Relaxed structures: I4/mcm CuAl2(110) on P21/c Co2Al9(101)

7 cells of CuAl2(110) on 2 of Co2Al9(101), with [1-15] along [010]; the film is strained by −1.8% and −3.1% in the plane and +2.0% along its normal. The learned potential PET-MAD placed the film on the substrate, for up to three pairs of terminations. DFT then relaxed up to 6 Å on each side of the interface, with the rest of the substrate held and the rest of the film rigid, and the same atoms of each slab alone.

The interface (174 Al, 20 Co and 42 Cu atoms), relaxed in r2SCAN+rVV10:
236
Lattice="-12.4311 0 0 -6.2156 -10.8744 0 0 0 38.4" pbc="T T F"
Al -13.8 -9.55 7.391
Al -7.584 -9.55 7.391
Al -12.496 -1.086 7.689
Al -6.281 -1.086 7.689
Al -14.651 -6.212 7.827
Al -8.436 -6.212 7.827
Al -16.179 -8.368 8.003
Al -9.964 -8.368 8.003
Al -13.165 -3.656 8.084
Al -6.95 -3.656 8.084
Al -9.7 -0.164 8.3
Al -3.484 -0.164 8.3
Al -10.98 -5.437 8.39
Al -4.764 -5.437 8.39
Al -10.427 -2.767 8.528
Al -4.211 -2.767 8.528
Co -17.975 -9.897 8.626
Co -11.76 -9.897 8.626
Al -12.457 -7.715 8.934
Al -6.241 -7.715 8.934
Co -13.122 -5.57 9.521
Co -6.906 -5.57 9.521
Al -8.11 -1.857 9.71
Al -1.894 -1.857 9.71
Al -9.019 -4.503 10.03
Al -2.804 -4.503 10.03
Al -13.719 -9.949 10.061
Al -7.503 -9.949 10.061
Al -11.719 -0.893 10.315
Al -5.504 -0.893 10.315
Al -14.819 -7.267 10.371
Al -8.603 -7.267 10.371
Al -16.909 -9.033 10.639
Al -10.693 -9.033 10.639
Al -12.158 -3.598 10.697
Al -5.942 -3.598 10.697
Al -11.249 -6.279 10.978
Al -5.034 -6.279 10.978
Co -10.033 -2.557 11.028
Co -3.817 -2.557 11.028
Al -9.331 -0.378 11.557
Al -3.115 -0.378 11.557
Co -14.816 -9.072 11.99
Co -8.6 -9.072 11.99
Al -13.614 -5.429 12.028
Al -7.398 -5.429 12.028
Al -12.669 -8.063 12.359
Al -6.454 -8.063 12.359
Al -8.012 -2.624 12.377
Al -1.796 -2.624 12.377
Al -10.029 -4.415 12.64
Al -3.813 -4.415 12.64
Al -13.137 -10.726 12.718
Al -6.921 -10.726 12.718
Al -15.768 -7.092 13.042
Al -9.553 -7.092 13.042
Al -11.118 -1.656 13.001
Al -4.902 -1.656 13.001
Al -16.756 -9.723 13.335
Al -10.539 -9.7 13.347
Co -11.699 -6.053 13.394
Co -5.497 -6.059 13.392
Al -12.425 -3.873 13.894
Al -6.222 -3.873 13.861
Co -13.17 -1.68 14.347
Co -6.957 -1.698 14.33
Al -14.336 -8.936 14.383
Al -8.131 -8.896 14.401
Al -13.761 -6.094 14.68
Al -9.106 -0.683 14.72
Al -2.902 -0.661 14.683
Al -7.54 -6.065 14.771
Al -11.736 -7.895 15.036
Al -5.538 -7.892 14.969
Al -8.626 -3.365 15.079
Al -2.422 -3.333 15.058
Al -4.414 -5.114 15.324
Al -18.438 -10.561 15.412
Al -12.191 -10.607 15.421
Al -10.657 -5.136 15.425
Co -16.289 -9.566 15.733
Al -11.277 -2.291 15.71
Al -5.064 -2.347 15.716
Co -10.04 -9.535 15.776
Al -15.535 -7.378 16.116
Al -9.32 -7.332 16.208
Co -14.808 -5.169 16.656
Co -8.598 -5.184 16.821
Al -7.442 -1.606 16.821
Al -1.22 -1.529 16.797
Al -14.24 -9.666 17.01
Al -7.964 -9.509 17.066
Al -6.445 -4.182 17.143
Al -12.672 -4.142 17.131
Al -13.088 -6.869 17.286
Al -3.82 -0.505 17.344
Al -10.06 -0.507 17.445
Al -5.068 -8.605 17.557
Al -9.725 -3.3 17.606
Al -3.368 -3.167 17.69
Al -11.056 -8.658 17.763
Al -7.046 -6.774 17.752
Al -4.42 -5.905 17.875
Al -10.54 -5.885 18.203
Co -5.509 -2.223 18.224
Co -11.723 -2.15 18.315
Al -6.252 -10.839 18.582
Al -6.223 -0.06 18.585
Co -13.18 -8.764 18.918
Al -15.225 -7.667 19.026
Al -14.602 -5.018 19.064
Co -6.931 -8.665 19.167
Al -8.217 -4.774 19.431
Al -1.539 -2.082 19.537
Al -14.873 -10.534 19.63
Al -8.679 -10.238 19.56
Al -9.025 -7.589 19.724
Al -5.135 -4.184 19.718
Al -12.775 -6.621 19.933
Al -12.119 -3.94 19.862
Al -4.157 -1.437 19.949
Al -9.673 -2.321 19.997
Al -17.149 -9.139 20.079
Al -11.433 -9.055 20.385
Al -6.925 -2.237 20.442
Al -6.284 -7.029 20.818
Al -11.678 -0.964 21.042
Al -10.475 -5.633 21.121
Al -14.089 -8.685 21.319
Al -2.691 -3.961 21.372
Cu -6.656 -4.729 21.598
Cu -7.916 -8.706 21.777
Cu -14.613 -6.333 21.797
Cu -8.799 -3.929 21.842
Al -9.751 -10.27 21.908
Cu -4.477 -5.569 21.889
Cu -16.003 -10.276 21.957
Cu -11.052 -3.301 22.002
Cu -13.289 -2.514 22.022
Cu -7.593 -0.219 21.951
Cu -5.783 -9.51 22.143
Cu -10.112 -7.846 22.132
Cu -3.115 -1.744 22.148
Cu -5.387 -0.905 22.056
Cu -12.349 -7.131 22.212
Al -16.416 -7.863 22.693
Al -8.25 -6.322 22.736
Al -5.034 -3.243 22.748
Al -12.865 -4.82 22.846
Al -9.35 -1.707 22.838
Al -1.225 -0.223 22.886
Al -12.079 -9.484 22.985
Al -14.658 -9.963 24.149
Al -5.752 -5.84 24.107
Al -3.099 -5.321 24.095
Al -10.156 -4.322 24.142
Al -7.512 -3.757 24.097
Al -17.297 -10.569 24.206
Al -9.277 -8.961 24.226
Al -6.611 -8.367 24.159
Al -13.786 -7.434 24.19
Al -2.196 -2.822 24.206
Al -11.931 -2.229 24.167
Al -6.69 -1.23 24.183
Al -11.041 -6.808 24.256
Al -3.984 -0.646 24.25
Al -11.959 -9.473 25.518
Al -16.398 -7.92 25.518
Al -8.407 -6.367 25.518
Al -12.847 -4.813 25.518
Al -4.855 -3.26 25.518
Al -9.295 -1.706 25.518
Al -1.303 -0.152 25.518
Cu -15.954 -10.251 26.333
Cu -5.743 -9.474 26.337
Cu -7.963 -8.697 26.333
Cu -10.182 -7.921 26.337
Cu -12.403 -7.144 26.333
Cu -14.622 -6.367 26.337
Cu -4.411 -5.59 26.333
Cu -6.631 -4.814 26.337
Cu -8.851 -4.037 26.333
Cu -11.07 -3.26 26.337
Cu -13.291 -2.483 26.333
Cu -3.079 -1.707 26.337
Cu -5.299 -0.93 26.333
Cu -7.519 -0.153 26.337
Al -9.739 -10.252 27.137
Al -14.178 -8.698 27.137
Al -6.187 -7.145 27.137
Al -10.627 -5.591 27.137
Al -2.635 -4.038 27.137
Al -7.075 -2.484 27.137
Al -11.515 -0.931 27.137
Al -12.39 -10.745 28.469
Al -7.09 -9.758 28.47
Al -16.83 -9.192 28.469
Al -11.53 -8.204 28.47
Al -8.838 -7.638 28.469
Al -15.97 -6.651 28.47
Al -13.278 -6.085 28.469
Al -7.979 -5.097 28.47
Al -5.286 -4.531 28.469
Al -12.418 -3.544 28.47
Al -9.726 -2.978 28.469
Al -4.427 -1.991 28.47
Al -1.735 -1.424 28.469
Al -8.866 -0.437 28.47
Al -9.741 -10.25 29.842
Al -14.181 -8.696 29.842
Al -6.189 -7.143 29.842
Al -10.629 -5.589 29.842
Al -2.638 -4.036 29.842
Al -7.077 -2.482 29.842
Al -11.517 -0.929 29.842
Cu -15.957 -10.249 30.609
Cu -5.746 -9.473 30.602
Cu -7.965 -8.695 30.609
Cu -10.186 -7.92 30.602
Cu -12.405 -7.142 30.609
Cu -14.625 -6.366 30.602
Cu -4.413 -5.588 30.609
Cu -6.634 -4.813 30.602
Cu -8.853 -4.035 30.609
Cu -11.074 -3.259 30.602
Cu -13.293 -2.481 30.609
Cu -3.082 -1.706 30.602
Cu -5.301 -0.928 30.609
Cu -7.522 -0.152 30.602
Al -11.964 -9.473 31.114
Al -16.404 -7.919 31.114
Al -8.412 -6.366 31.114
Al -12.852 -4.812 31.114
Al -4.861 -3.259 31.114
Al -9.3 -1.706 31.114
Al -1.309 -0.152 31.114

The strained slab of I4/mcm CuAl2(110) alone (84 Al and 42 Cu atoms), relaxed in r2SCAN+rVV10:
126
Lattice="-12.4311 0 0 -6.2156 -10.8744 0 0 0 25.6" pbc="T T F"
Al -12.395 -10.724 7.147
Al -7.087 -9.717 7.147
Al -16.835 -9.17 7.147
Al -11.527 -8.164 7.147
Al -8.843 -7.617 7.147
Al -15.966 -6.61 7.147
Al -13.283 -6.063 7.147
Al -7.975 -5.057 7.147
Al -5.292 -4.51 7.147
Al -12.414 -3.503 7.147
Al -9.731 -2.956 7.147
Al -4.423 -1.95 7.147
Al -1.74 -1.403 7.147
Al -8.863 -0.396 7.147
Al -9.74 -10.22 8.35
Al -14.18 -8.666 8.35
Al -6.189 -7.113 8.35
Al -10.628 -5.559 8.35
Al -2.637 -4.006 8.35
Al -7.077 -2.453 8.35
Al -11.516 -0.899 8.35
Cu -15.956 -10.219 9.345
Cu -5.745 -9.443 9.343
Cu -7.964 -8.666 9.345
Cu -10.184 -7.89 9.343
Cu -12.404 -7.112 9.345
Cu -14.624 -6.336 9.343
Cu -4.412 -5.559 9.345
Cu -6.633 -4.783 9.343
Cu -8.852 -4.005 9.345
Cu -11.072 -3.229 9.343
Cu -13.292 -2.452 9.345
Cu -3.081 -1.676 9.343
Cu -5.3 -0.898 9.345
Cu -7.521 -0.122 9.343
Al -11.96 -9.443 10.086
Al -16.4 -7.889 10.086
Al -8.409 -6.336 10.086
Al -12.848 -4.782 10.086
Al -4.857 -3.229 10.086
Al -9.296 -1.675 10.086
Al -1.305 -0.122 10.086
Al -17.305 -10.522 11.486
Al -14.604 -9.917 11.486
Al -9.313 -8.969 11.486
Al -6.612 -8.364 11.486
Al -13.753 -7.415 11.486
Al -11.052 -6.81 11.486
Al -5.761 -5.862 11.486
Al -3.061 -5.257 11.486
Al -10.201 -4.308 11.486
Al -7.5 -3.703 11.486
Al -2.21 -2.755 11.486
Al -11.94 -2.15 11.486
Al -6.649 -1.201 11.486
Al -3.948 -0.596 11.486
Al -11.957 -9.443 12.819
Al -16.397 -7.889 12.819
Al -8.405 -6.336 12.819
Al -12.845 -4.782 12.819
Al -4.854 -3.229 12.819
Al -9.293 -1.675 12.819
Al -1.302 -0.122 12.819
Cu -15.953 -10.22 13.633
Cu -5.741 -9.443 13.638
Cu -7.961 -8.666 13.633
Cu -10.181 -7.89 13.638
Cu -12.401 -7.113 13.633
Cu -14.621 -6.336 13.638
Cu -4.41 -5.559 13.633
Cu -6.629 -4.783 13.638
Cu -8.849 -4.006 13.633
Cu -11.069 -3.229 13.638
Cu -13.289 -2.452 13.633
Cu -3.077 -1.676 13.638
Cu -5.298 -0.899 13.633
Cu -7.517 -0.122 13.638
Al -9.737 -10.221 14.438
Al -14.177 -8.667 14.438
Al -6.185 -7.114 14.438
Al -10.625 -5.56 14.438
Al -2.634 -4.007 14.438
Al -7.073 -2.453 14.438
Al -11.513 -0.9 14.438
Al -12.388 -10.714 15.77
Al -7.089 -9.727 15.77
Al -16.828 -9.161 15.77
Al -11.529 -8.174 15.77
Al -8.836 -7.607 15.77
Al -15.968 -6.62 15.77
Al -13.276 -6.054 15.77
Al -7.977 -5.066 15.77
Al -5.285 -4.5 15.77
Al -12.417 -3.513 15.77
Al -9.725 -2.947 15.77
Al -4.425 -1.96 15.77
Al -1.733 -1.393 15.77
Al -8.865 -0.406 15.77
Al -9.739 -10.219 17.143
Al -14.179 -8.665 17.143
Al -6.188 -7.112 17.143
Al -10.628 -5.559 17.143
Al -2.636 -4.005 17.143
Al -7.076 -2.452 17.143
Al -11.515 -0.898 17.143
Cu -15.955 -10.218 17.91
Cu -5.744 -9.443 17.903
Cu -7.964 -8.664 17.91
Cu -10.184 -7.889 17.903
Cu -12.403 -7.111 17.91
Cu -14.624 -6.335 17.903
Cu -4.412 -5.557 17.91
Cu -6.632 -4.782 17.903
Cu -8.851 -4.004 17.91
Cu -11.072 -3.228 17.903
Cu -13.291 -2.45 17.91
Cu -3.081 -1.675 17.903
Cu -5.3 -0.897 17.91
Cu -7.52 -0.121 17.903
Al -11.963 -9.442 18.415
Al -16.402 -7.888 18.415
Al -8.411 -6.335 18.415
Al -12.85 -4.782 18.415
Al -4.859 -3.228 18.415
Al -9.299 -1.675 18.415
Al -1.307 -0.121 18.415

The interface (174 Al, 20 Co and 42 Cu atoms), relaxed in r2SCAN+rVV10:
236
Lattice="-12.4311 0 0 -6.2156 -10.8744 0 0 0 38.4" pbc="T T F"
Al -13.8 -9.55 7.309
Al -7.584 -9.55 7.309
Al -12.496 -1.086 7.607
Al -6.281 -1.086 7.607
Al -14.651 -6.212 7.745
Al -8.436 -6.212 7.745
Al -16.179 -8.368 7.921
Al -9.964 -8.368 7.921
Al -13.165 -3.656 8.002
Al -6.95 -3.656 8.002
Al -9.7 -0.164 8.218
Al -3.484 -0.164 8.218
Al -10.98 -5.437 8.308
Al -4.764 -5.437 8.308
Al -10.427 -2.767 8.446
Al -4.211 -2.767 8.446
Co -17.975 -9.897 8.544
Co -11.76 -9.897 8.544
Al -12.457 -7.715 8.852
Al -6.241 -7.715 8.852
Co -13.122 -5.57 9.439
Co -6.906 -5.57 9.439
Al -8.11 -1.857 9.628
Al -1.894 -1.857 9.628
Al -9.019 -4.503 9.948
Al -2.804 -4.503 9.948
Al -13.719 -9.949 9.979
Al -7.503 -9.949 9.979
Al -11.719 -0.893 10.232
Al -5.504 -0.893 10.232
Al -14.819 -7.267 10.289
Al -8.603 -7.267 10.289
Al -16.909 -9.033 10.557
Al -10.693 -9.033 10.557
Al -12.158 -3.598 10.614
Al -5.942 -3.598 10.614
Al -11.249 -6.279 10.896
Al -5.034 -6.279 10.896
Co -10.033 -2.557 10.946
Co -3.817 -2.557 10.946
Al -9.331 -0.378 11.475
Al -3.115 -0.378 11.475
Co -14.816 -9.072 11.908
Co -8.6 -9.072 11.908
Al -13.614 -5.429 11.946
Al -7.398 -5.429 11.946
Al -12.669 -8.063 12.277
Al -6.454 -8.063 12.277
Al -8.012 -2.624 12.295
Al -1.796 -2.624 12.295
Al -13.137 -10.726 12.636
Al -6.921 -10.726 12.636
Al -10.029 -4.415 12.558
Al -3.813 -4.415 12.558
Al -11.118 -1.656 12.919
Al -4.902 -1.656 12.919
Al -15.768 -7.092 12.96
Al -9.553 -7.092 12.96
Al -16.728 -9.685 13.249
Al -10.52 -9.727 13.26
Co -11.714 -6.073 13.332
Co -5.486 -6.059 13.276
Al -12.427 -3.894 13.827
Al -6.225 -3.926 13.796
Co -13.144 -1.697 14.229
Co -6.934 -1.745 14.223
Al -8.165 -8.853 14.345
Al -14.313 -8.846 14.338
Al -7.67 -6.134 14.643
Al -9.054 -0.657 14.582
Al -2.881 -0.703 14.626
Al -13.729 -6.07 14.782
Al -11.664 -7.897 14.916
Al -5.496 -7.846 14.921
Al -8.664 -3.436 14.909
Al -2.332 -3.328 15.134
Al -18.328 -10.586 15.241
Al -4.311 -5.177 15.222
Al -12.2 -10.66 15.261
Al -10.641 -5.258 15.336
Al -4.982 -2.526 15.638
Al -11.226 -2.363 15.595
Co -10.073 -9.601 15.666
Co -16.229 -9.511 15.658
Al -15.528 -7.304 16.233
Co -8.688 -5.269 16.641
Al -7.366 -1.752 16.594
Al -1.004 -1.503 16.721
Al -7.975 -9.899 16.81
Al -9.127 -7.639 16.823
Co -14.823 -5.142 16.838
Al -14.2 -9.587 16.929
Al -6.734 -6.635 17.113
Al -12.628 -4.123 17.216
Al -9.972 -0.526 17.227
Al -3.972 -0.546 17.243
Al -11.462 -8.826 17.397
Al -9.599 -3.271 17.501
Al -4.967 -8.537 17.583
Al -13.181 -6.771 17.705
Al -7.01 -4.118 17.875
Al -3.024 -2.927 17.895
Co -5.393 -2.409 17.979
Al -10.563 -5.86 18.096
Al -4.57 -5.105 18.056
Co -11.564 -2.08 18.057
Al -6.419 -0.212 18.359
Co -7.143 -8.612 18.479
Al -18.136 -10.632 18.846
Cu -15.433 -7.194 18.838
Co -13.261 -8.892 19.006
Al -1.919 -0.449 19.232
Al -14.593 -4.924 19.363
Al -15.48 -9.621 19.492
Cu -8.673 -4.946 19.668
Al -6.743 -6.647 19.778
Al -10.738 -3.475 19.823
Al -11.212 -8.008 19.856
Cu -9.959 -1.111 19.943
Cu -4.92 -8.248 20.195
Cu -4.128 -3.483 20.18
Al -5.976 -1.942 20.183
Cu -6.374 -4.318 20.338
Cu -9.41 -9.623 20.43
Cu -13.261 -6.667 20.373
Cu -1.929 -2.67 20.36
Cu -11.671 -10.368 20.517
Cu -10.848 -5.747 20.547
Cu -12.259 -1.666 20.474
Cu -7.735 -0.326 20.539
Cu -7.135 -9.117 20.699
Al -4.321 -5.923 20.932
Al -8.971 -7.285 21.135
Al -8.353 -2.778 21.076
Al -12.761 -4.324 21.291
Al -3.628 -1.09 21.262
Al -13.507 -8.867 21.402
Al -17.631 -10.416 21.474
Al -7.314 -5.317 22.446
Al -16.101 -8.37 22.519
Al -2.847 -3.76 22.482
Al -5.521 -3.248 22.518
Al -10.811 -2.156 22.507
Al -10.797 -9.345 22.616
Al -6.345 -7.828 22.581
Al -11.72 -6.85 22.576
Al -14.382 -6.319 22.601
Al -9.987 -4.719 22.592
Al -1.079 -1.666 22.602
Al -6.32 -0.666 22.631
Al -9.001 -0.066 22.628
Al -8.117 -10.01 22.69
Al -4.589 -5.829 23.741
Al -8.166 -2.726 23.81
Al -9.054 -7.362 23.864
Al -12.592 -4.263 23.938
Al -3.69 -1.155 23.935
Al -13.479 -8.92 24.046
Al -17.912 -10.472 24.076
Cu -5.032 -8.125 24.706
Cu -8.593 -5.045 24.705
Cu -6.374 -4.281 24.683
Cu -4.155 -3.515 24.665
Cu -1.94 -2.722 24.747
Cu -12.145 -1.949 24.733
Cu -9.914 -1.19 24.723
Cu -11.693 -10.492 24.751
Cu -9.483 -9.688 24.755
Cu -7.271 -8.888 24.773
Cu -15.266 -7.347 24.755
Cu -13.035 -6.587 24.75
Cu -10.815 -5.819 24.758
Cu -7.702 -0.4 24.757
Al -15.698 -9.704 25.561
Al -11.258 -8.15 25.561
Al -6.818 -6.597 25.561
Al -14.809 -5.043 25.561
Al -10.37 -3.49 25.561
Al -5.93 -1.936 25.561
Al -1.49 -0.383 25.561
Al -10.354 -10.776 26.883
Al -13.058 -10.176 26.881
Al -5.914 -9.222 26.883
Al -8.618 -8.623 26.881
Al -13.905 -7.669 26.883
Al -4.178 -7.069 26.881
Al -9.466 -6.115 26.883
Al -12.17 -5.516 26.881
Al -5.026 -4.562 26.883
Al -7.73 -3.962 26.881
Al -13.018 -3.008 26.883
Al -3.291 -2.409 26.881
Al -8.578 -1.455 26.883
Al -11.282 -0.855 26.881
Al -15.706 -9.7 28.267
Al -11.266 -8.147 28.267
Al -6.826 -6.593 28.267
Al -14.818 -5.04 28.267
Al -10.378 -3.486 28.267
Al -5.938 -1.933 28.267
Al -1.498 -0.379 28.267
Cu -11.708 -10.477 29.012
Cu -9.489 -9.7 29.017
Cu -7.268 -8.924 29.012
Cu -5.049 -8.147 29.017
Cu -15.259 -7.37 29.012
Cu -13.04 -6.593 29.017
Cu -10.82 -5.816 29.012
Cu -8.601 -5.04 29.017
Cu -6.38 -4.263 29.012
Cu -4.161 -3.486 29.017
Cu -1.94 -2.709 29.012
Cu -12.152 -1.933 29.017
Cu -9.932 -1.156 29.012
Cu -7.713 -0.379 29.017
Al -17.925 -10.479 29.984
Al -13.485 -8.926 29.984
Al -9.046 -7.372 29.984
Al -4.606 -5.819 29.984
Al -12.598 -4.265 29.984
Al -8.158 -2.712 29.984
Al -3.718 -1.158 29.984
Al -8.148 -9.975 31.196
Al -10.829 -9.432 31.196
Al -16.14 -8.421 31.196
Al -6.389 -7.879 31.196
Al -11.7 -6.868 31.196
Al -14.381 -6.325 31.196
Al -7.26 -5.314 31.196
Al -9.941 -4.772 31.196
Al -2.82 -3.761 31.196
Al -5.501 -3.218 31.196
Al -10.812 -2.207 31.196
Al -1.062 -1.665 31.196
Al -6.372 -0.654 31.196
Al -9.053 -0.111 31.196

The strained slab of I4/mcm CuAl2(110) alone (84 Al and 42 Cu atoms), relaxed in r2SCAN+rVV10:
126
Lattice="-12.4311 0 0 -6.2156 -10.8744 0 0 0 25.6" pbc="T T F"
Al -15.701 -9.71 7.062
Al -11.262 -8.156 7.062
Al -6.822 -6.603 7.062
Al -14.814 -5.05 7.062
Al -10.374 -3.496 7.062
Al -5.934 -1.942 7.062
Al -1.495 -0.389 7.062
Cu -11.706 -10.487 7.649
Cu -9.486 -9.71 7.649
Cu -7.266 -8.933 7.65
Cu -5.046 -8.157 7.649
Cu -15.258 -7.38 7.649
Cu -13.038 -6.603 7.649
Cu -10.818 -5.826 7.649
Cu -8.598 -5.05 7.649
Cu -6.378 -4.273 7.649
Cu -4.158 -3.496 7.649
Cu -1.939 -2.719 7.649
Cu -12.15 -1.943 7.649
Cu -9.93 -1.166 7.649
Cu -7.71 -0.389 7.649
Al -17.921 -10.487 8.438
Al -13.482 -8.933 8.438
Al -9.042 -7.38 8.438
Al -4.602 -5.826 8.438
Al -12.594 -4.273 8.438
Al -8.154 -2.719 8.439
Al -3.714 -1.166 8.438
Al -8.144 -9.987 9.798
Al -10.827 -9.432 9.798
Al -16.136 -8.434 9.797
Al -6.387 -7.879 9.798
Al -11.696 -6.88 9.797
Al -14.379 -6.326 9.797
Al -7.256 -5.327 9.798
Al -9.939 -4.772 9.798
Al -2.817 -3.773 9.797
Al -5.499 -3.219 9.798
Al -10.808 -2.22 9.797
Al -1.06 -1.665 9.798
Al -6.368 -0.666 9.797
Al -9.051 -0.112 9.798
Al -17.921 -10.487 11.141
Al -13.481 -8.933 11.141
Al -9.041 -7.38 11.141
Al -4.602 -5.826 11.141
Al -12.593 -4.273 11.141
Al -8.153 -2.719 11.141
Al -3.714 -1.166 11.141
Cu -11.706 -10.487 11.953
Cu -9.485 -9.71 11.951
Cu -7.266 -8.933 11.953
Cu -5.045 -8.157 11.951
Cu -15.257 -7.38 11.953
Cu -13.037 -6.604 11.951
Cu -10.818 -5.826 11.953
Cu -8.597 -5.05 11.951
Cu -6.378 -4.273 11.953
Cu -4.158 -3.497 11.951
Cu -1.938 -2.719 11.953
Cu -12.149 -1.943 11.951
Cu -9.93 -1.166 11.953
Cu -7.709 -0.39 11.951
Al -15.7 -9.711 12.78
Al -11.261 -8.157 12.78
Al -6.821 -6.604 12.78
Al -14.812 -5.05 12.78
Al -10.373 -3.497 12.78
Al -5.933 -1.943 12.78
Al -1.493 -0.39 12.78
Al -10.357 -10.783 14.102
Al -13.061 -10.183 14.1
Al -5.917 -9.229 14.102
Al -8.621 -8.63 14.1
Al -13.908 -7.676 14.102
Al -4.181 -7.076 14.1
Al -9.469 -6.123 14.102
Al -12.173 -5.523 14.1
Al -5.029 -4.569 14.102
Al -7.733 -3.969 14.1
Al -13.02 -3.016 14.102
Al -3.293 -2.416 14.1
Al -8.581 -1.462 14.102
Al -11.285 -0.862 14.1
Al -15.708 -9.707 15.485
Al -11.269 -8.154 15.485
Al -6.829 -6.6 15.485
Al -14.82 -5.047 15.485
Al -10.381 -3.494 15.485
Al -5.941 -1.94 15.485
Al -1.501 -0.387 15.485
Cu -11.71 -10.484 16.231
Cu -9.491 -9.707 16.236
Cu -7.271 -8.931 16.231
Cu -5.052 -8.154 16.236
Cu -15.262 -7.377 16.231
Cu -13.043 -6.6 16.236
Cu -10.822 -5.824 16.231
Cu -8.603 -5.047 16.236
Cu -6.383 -4.27 16.231
Cu -4.164 -3.494 16.236
Cu -1.943 -2.717 16.231
Cu -12.155 -1.94 16.236
Cu -9.934 -1.163 16.231
Cu -7.715 -0.387 16.236
Al -17.928 -10.486 17.203
Al -13.488 -8.933 17.203
Al -9.049 -7.379 17.203
Al -4.609 -5.826 17.203
Al -12.6 -4.272 17.203
Al -8.161 -2.719 17.203
Al -3.721 -1.165 17.203
Al -8.151 -9.982 18.414
Al -10.832 -9.439 18.414
Al -16.142 -8.428 18.414
Al -6.392 -7.886 18.414
Al -11.703 -6.875 18.414
Al -14.384 -6.332 18.414
Al -7.263 -5.321 18.414
Al -9.944 -4.779 18.414
Al -2.823 -3.768 18.414
Al -5.504 -3.225 18.414
Al -10.815 -2.215 18.414
Al -1.065 -1.672 18.414
Al -6.375 -0.661 18.414
Al -9.056 -0.118 18.414
